Relaxed structures: I41/amd BaCu2O2(100) on I41/amd SrCu2O2(100)

1 cell of BaCu2O2(100) on 1 of SrCu2O2(100), with [010] along [010]; the film is strained by −1.9% and −4.8% in the plane and +3.7% along its normal. The learned potential PET-MAD placed the film on the substrate, for up to three pairs of terminations. DFT then relaxed up to 6 Å on each side of the interface, with the rest of the substrate held and the rest of the film rigid, and the same atoms of each slab alone.

The interface (14 Ba, 56 Cu, 56 O and 14 Sr atoms), relaxed in r2SCAN+rVV10:
140
Lattice="5.4182 0 0 0 9.8326 0 0 0 51.2" pbc="T T F"
Cu 5.415 0.547 6.742
O 5.417 2.386 7.199
Sr 2.707 2.336 7.325
O 2.704 4.696 7.336
Sr 0.001 4.889 7.301
Cu 1.364 8.477 7.267
Cu 4.051 8.473 7.27
O 0 7.284 7.444
O 2.708 9.695 7.447
Cu 2.71 5.971 8.614
Cu 0 1.541 8.909
O 2.712 7.276 9.935
O 5.416 0.026 10.044
O 2.71 2.389 10
Cu 1.355 3.643 9.992
Cu 4.063 3.644 9.993
O 0 4.889 10.029
Sr 5.417 7.349 9.992
Sr 2.709 9.758 10.017
Cu 2.71 6.097 11.336
Cu 0.001 1.19 11.434
O 2.709 0.013 12.732
O 0 2.471 12.732
Sr 2.709 2.458 12.732
Sr 0 4.916 12.732
O 2.709 4.903 12.732
O 0 7.361 12.732
Cu 1.355 8.604 12.732
Cu 4.064 8.604 12.732
Cu 0 1.229 14.086
Cu 2.709 6.145 14.086
Sr 2.709 0 15.441
O 2.709 2.445 15.441
Cu 1.355 3.687 15.441
Cu 4.064 3.687 15.441
O 0 4.929 15.441
Sr 0 7.374 15.441
O 2.709 7.388 15.441
O 0 9.819 15.441
Cu 0 1.229 16.795
Cu 2.709 6.145 16.795
O 2.709 0.013 18.15
O 0 2.471 18.15
Sr 2.709 2.458 18.15
Sr 0 4.916 18.15
O 2.709 4.903 18.15
O 0 7.361 18.15
Cu 1.355 8.604 18.15
Cu 4.064 8.604 18.15
Cu 0 1.237 19.507
Cu 2.709 6.135 19.509
Sr 2.71 0.001 20.83
Cu 1.357 3.689 20.85
Cu 4.065 3.687 20.85
Sr 0 7.372 20.832
O 2.71 2.453 20.85
O 0.001 4.922 20.853
O 2.71 7.376 20.86
O 0.001 9.829 20.857
Cu 0.001 1.224 22.22
Cu 2.71 6.148 22.222
Sr 2.71 2.447 23.543
O 0.002 2.489 23.547
Sr 0.001 4.927 23.548
O 0.001 7.377 23.496
Cu 1.355 8.603 23.514
Cu 4.065 8.603 23.514
O 2.71 9.829 23.489
O 2.71 4.885 23.551
Cu 0 1.39 25.004
Cu 2.711 5.98 25.011
O 2.71 2.486 26.275
Cu 1.355 3.684 26.31
Cu 4.065 3.683 26.31
O 0 4.882 26.283
O 5.417 0.175 26.367
O 2.711 7.193 26.377
Ba 0.001 7.396 26.372
Ba 2.709 9.805 26.363
Cu 0.001 1.229 27.843
Cu 2.71 6.14 27.853
O 0.002 2.318 29.297
Ba 2.712 2.464 29.265
Ba 5.417 4.904 29.277
O 2.709 5.05 29.306
O 0.002 7.413 29.317
Cu 1.358 8.6 29.305
Cu 4.066 8.602 29.305
O 2.711 9.789 29.305
Cu 0.002 1.256 30.769
Cu 2.709 6.117 30.775
O 0.002 0.173 32.225
O 2.709 2.506 32.223
Cu 1.36 3.697 32.225
Cu 4.067 3.685 32.226
O 0 4.874 32.227
O 2.711 7.21 32.224
Ba 0.002 7.382 32.224
Ba 2.71 9.831 32.226
Cu 0.001 1.234 33.7
Cu 2.709 6.151 33.703
O 0.002 2.294 35.177
Ba 2.711 2.465 35.177
Ba 0.001 4.915 35.178
O 2.712 5.089 35.178
O 0 7.422 35.176
Cu 1.358 8.601 35.178
Cu 4.069 8.613 35.178
O 2.709 9.79 35.18
Cu 0 1.235 36.655
Cu 2.71 6.151 36.652
O 0.002 0.173 38.13
O 2.709 2.506 38.128
Cu 1.36 3.697 38.13
Cu 4.067 3.685 38.13
O 0 4.874 38.132
O 2.711 7.21 38.129
Ba 0.002 7.382 38.129
Ba 2.71 9.831 38.131
Cu 0.001 1.234 39.605
Cu 2.709 6.151 39.608
O 2.709 9.708 40.818
Ba 2.711 2.379 41.094
Ba 0.002 4.836 41.091
O 2.71 5.116 41.082
O 0.002 2.145 41.187
Cu 1.355 8.551 41.163
Cu 4.065 8.555 41.164
O 5.418 7.36 41.426
Cu 2.711 6.581 42.264
Cu 0.002 0.95 42.608
O 2.708 2.347 43.787
O 5.416 4.694 43.844
Cu 1.329 3.492 43.975
Cu 4.087 3.49 43.976
Ba 0.004 7.243 44.13
O 2.713 7.25 44.064
O 0.004 9.759 44.095
Cu 2.711 5.392 44.34
Ba 2.714 0.035 44.464

The strained slab of I41/amd BaCu2O2(100) alone (14 Ba, 28 Cu and 28 O atoms), relaxed in r2SCAN+rVV10:
70
Lattice="5.4182 0 0 0 9.8326 0 0 0 32" pbc="T T F"
Cu 2.709 5.354 6.924
Ba 2.709 9.781 6.892
O 0 9.684 7.118
Cu 1.34 3.457 7.23
Cu 4.077 3.457 7.23
Ba 0 7.18 7.184
O 2.709 7.194 7.197
O 2.708 2.318 7.37
O -0.001 4.632 7.367
Cu 0 0.93 8.569
Cu 2.709 6.523 9.007
O 0 7.321 9.922
O 5.418 2.114 9.99
Ba 2.709 2.369 10.12
Cu 1.353 8.526 10.077
Cu 4.064 8.526 10.078
Ba 0 4.785 10.174
O 2.709 5.056 10.184
O 2.709 9.697 10.323
Cu 0 1.129 11.528
Cu 2.709 6.08 11.673
Ba 2.709 0.003 13.088
O 0.002 0.178 13.088
O 2.708 2.51 13.085
Cu 1.36 3.701 13.088
Cu 4.067 3.69 13.088
O 0 4.879 13.089
O 2.711 7.215 13.086
Ba 0.001 7.386 13.087
Cu 0.001 1.239 14.562
Cu 2.709 6.156 14.565
O 0.001 2.298 16.039
Ba 2.711 2.47 16.039
Ba 0 4.92 16.04
O 2.711 5.094 16.04
O 5.418 7.427 16.038
Cu 1.358 8.606 16.04
Cu 4.069 8.618 16.04
O 2.709 9.795 16.042
Cu 0 1.24 17.517
Cu 2.71 6.155 17.514
Ba 2.709 0.003 18.993
O 0.002 0.178 18.993
O 2.708 2.51 18.99
Cu 1.36 3.701 18.992
Cu 4.067 3.69 18.993
O 0 4.879 18.994
O 2.711 7.215 18.991
Ba 0.001 7.386 18.992
Cu 0.001 1.239 20.467
Cu 2.709 6.156 20.47
O 2.708 9.713 21.68
O 2.71 5.121 21.944
O 0.002 2.15 22.049
Ba 2.711 2.384 21.956
Ba 0.002 4.841 21.953
Cu 1.354 8.556 22.025
Cu 4.065 8.56 22.026
O 5.417 7.365 22.288
Cu 2.71 6.586 23.126
Cu 0.002 0.955 23.47
O 2.707 2.352 24.649
O 5.416 4.699 24.706
Cu 1.329 3.497 24.837
Cu 4.086 3.495 24.838
O 2.713 7.255 24.927
Ba 0.004 7.248 24.992
O 0.004 9.764 24.958
Cu 2.71 5.397 25.202
Ba 2.713 0.039 25.326
